Relaxed structures from a DFT study of HCl adsorbed on Si-terminated TiSi(210) (axes b < c < a)

They can include metastable forms and reference structures, such as a clean host or a free molecule. Learned potentials proposed many of the starting structures, and made any amorphous part.

A slab (ClHSi32Ti32), relaxed in rev-vdW-DF2 with the first 36 atoms held:
66
Lattice="10.9641 0 0 -4.5495 8.8918 0 0 0 25" pbc="T T F"
Si -0.157 1.901 6
Si 4.657 3.206 6
Si -2.432 6.347 6
Si 2.382 7.652 6
Ti 2.087 3.151 6.142
Ti 6.984 4.295 6.142
Ti -0.188 7.597 6.142
Ti 4.709 8.741 6.142
Ti 1.447 0.019 6.636
Ti 6.344 1.162 6.636
Ti -0.828 4.465 6.636
Ti 4.069 5.608 6.636
Si 3.774 1.107 6.778
Si 8.588 2.413 6.778
Si 1.499 5.553 6.778
Si 6.313 6.859 6.778
Si 8.401 0.67 8.426
Si 2.251 1.975 8.426
Si 6.126 5.116 8.426
Si -0.024 6.421 8.426
Ti -0.319 1.92 8.568
Ti 4.578 3.064 8.568
Ti -2.594 6.366 8.568
Ti 2.303 7.51 8.568
Ti 7.73 3.234 9.062
Ti 1.663 4.377 9.062
Ti 5.455 7.68 9.062
Ti -0.612 8.823 9.062
Si 6.182 1.181 9.204
Si -0.907 4.322 9.204
Si 3.907 5.627 9.204
Si -3.182 8.768 9.204
Si -0.155 0.744 10.852
Si 3.72 3.885 10.852
Si -2.43 5.19 10.852
Si 1.445 8.331 10.852
Ti 8.228 0.699 11.038
Ti 2.175 1.818 11.04
Ti 5.954 5.143 11.039
Ti -0.1 6.264 11.04
Ti 5.317 1.997 11.509
Ti -0.75 3.142 11.504
Ti 3.042 6.443 11.508
Ti -3.027 7.588 11.507
Si 7.618 3.139 11.63
Si 1.521 4.34 11.628
Si 5.342 7.585 11.628
Si -0.755 8.787 11.628
Ti -0.217 0.626 13.357
Ti 3.589 3.911 13.354
Ti -2.488 5.071 13.352
Ti 1.315 8.357 13.354
Si 1.306 2.719 13.529
Si 6.176 3.913 13.526
Si -0.962 7.165 13.527
Si 3.899 8.358 13.519
Ti 2.939 0.822 13.772
Ti 7.867 1.901 13.774
Ti 0.664 5.265 13.772
Ti 5.587 6.344 13.769
Si 5.236 1.83 14.187
Si -0.937 3.183 14.176
Si 2.96 6.277 14.186
Si -3.208 7.613 14.168
H -4.339 8.657 16.145
Cl 10.49 0.324 17.125

A slab (ClHSi32Ti32), relaxed in rev-vdW-DF2 with the first 36 atoms held:
66
Lattice="10.9641 0 0 -4.5495 8.8918 0 0 0 25" pbc="T T F"
Si -0.157 1.901 6
Si 4.657 3.206 6
Si -2.432 6.347 6
Si 2.382 7.652 6
Ti 2.087 3.151 6.142
Ti 6.984 4.295 6.142
Ti -0.188 7.597 6.142
Ti 4.709 8.741 6.142
Ti 1.447 0.019 6.636
Ti 6.344 1.162 6.636
Ti -0.828 4.465 6.636
Ti 4.069 5.608 6.636
Si 3.774 1.107 6.778
Si 8.588 2.413 6.778
Si 1.499 5.553 6.778
Si 6.313 6.859 6.778
Si 8.401 0.67 8.426
Si 2.251 1.975 8.426
Si 6.126 5.116 8.426
Si -0.024 6.421 8.426
Ti -0.319 1.92 8.568
Ti 4.578 3.064 8.568
Ti -2.594 6.366 8.568
Ti 2.303 7.51 8.568
Ti 7.73 3.234 9.062
Ti 1.663 4.377 9.062
Ti 5.455 7.68 9.062
Ti -0.612 8.823 9.062
Si 6.182 1.181 9.204
Si -0.907 4.322 9.204
Si 3.907 5.627 9.204
Si -3.182 8.768 9.204
Si -0.155 0.744 10.852
Si 3.72 3.885 10.852
Si -2.43 5.19 10.852
Si 1.445 8.331 10.852
Ti 8.23 0.696 11.036
Ti 2.174 1.821 11.046
Ti 5.956 5.142 11.037
Ti -0.1 6.264 11.033
Ti 5.316 1.996 11.511
Ti -0.746 3.144 11.506
Ti 3.043 6.445 11.51
Ti -3.022 7.585 11.508
Si 7.619 3.136 11.625
Si 5.347 7.582 11.623
Si -0.753 8.786 11.626
Si 1.518 4.349 11.652
Ti -2.489 5.066 13.348
Ti 1.322 8.357 13.348
Ti -0.204 0.618 13.351
Ti 3.596 3.903 13.354
Si 1.31 2.714 13.527
Si 6.179 3.911 13.526
Si -0.962 7.157 13.502
Si 3.912 8.361 13.518
Ti 2.942 0.817 13.77
Ti 7.861 1.894 13.762
Ti 5.602 6.347 13.763
Ti 0.67 5.262 13.867
Si 5.238 1.826 14.191
Si -0.947 3.151 14.164
Si 2.99 6.278 14.172
Si -3.199 7.617 14.187
Cl 0.399 5.28 16.516
H 1.345 6.109 16.863
